Relaxed structures: Im-3m W(110) on Pnma IrGe(101)

8 cells of W(110) on 2 of IrGe(101), with [3-31] along [010]; the film is strained by +5.0% and +0.3% in the plane and −1.8% along its normal. The learned potential PET-MAD placed the film on the substrate, for up to three pairs of terminations. DFT then relaxed up to 6 Å on each side of the interface, with the rest of the substrate held and the rest of the film rigid, and the same atoms of each slab alone.

The strained slab of Im-3m W(110) alone (W48), relaxed in r2SCAN+rVV10:
48
Lattice="7.1016 0 0 0 8.3684 0 0 0 24" pbc="T T F"
W 6.664 0.064 6.595
W 2.225 1.11 6.595
W 4.888 2.156 6.595
W 0.45 3.202 6.595
W 3.113 4.248 6.595
W 5.776 5.294 6.595
W 1.337 6.34 6.595
W 4 7.386 6.595
W 4.444 0.587 8.704
W 0.005 1.633 8.704
W 2.668 2.679 8.704
W 5.331 3.725 8.704
W 0.893 4.771 8.704
W 3.556 5.817 8.704
W 6.219 6.863 8.704
W 1.781 7.91 8.704
W 6.663 0.064 10.903
W 2.225 1.11 10.903
W 4.888 2.156 10.903
W 0.449 3.202 10.903
W 3.112 4.248 10.903
W 5.775 5.294 10.903
W 1.337 6.34 10.903
W 4 7.386 10.903
W 4.444 0.587 13.097
W 0.006 1.633 13.097
W 2.669 2.679 13.097
W 5.332 3.725 13.097
W 0.893 4.771 13.097
W 3.556 5.817 13.097
W 6.22 6.863 13.097
W 1.781 7.909 13.097
W 6.663 0.063 15.29
W 2.224 1.109 15.29
W 4.888 2.155 15.29
W 0.449 3.201 15.29
W 3.112 4.247 15.29
W 5.775 5.294 15.29
W 1.337 6.34 15.29
W 4 7.386 15.29
W 4.441 0.588 17.387
W 0.002 1.634 17.387
W 2.666 2.68 17.387
W 5.329 3.727 17.387
W 0.89 4.773 17.387
W 3.553 5.819 17.387
W 6.216 6.865 17.387
W 1.778 7.911 17.387
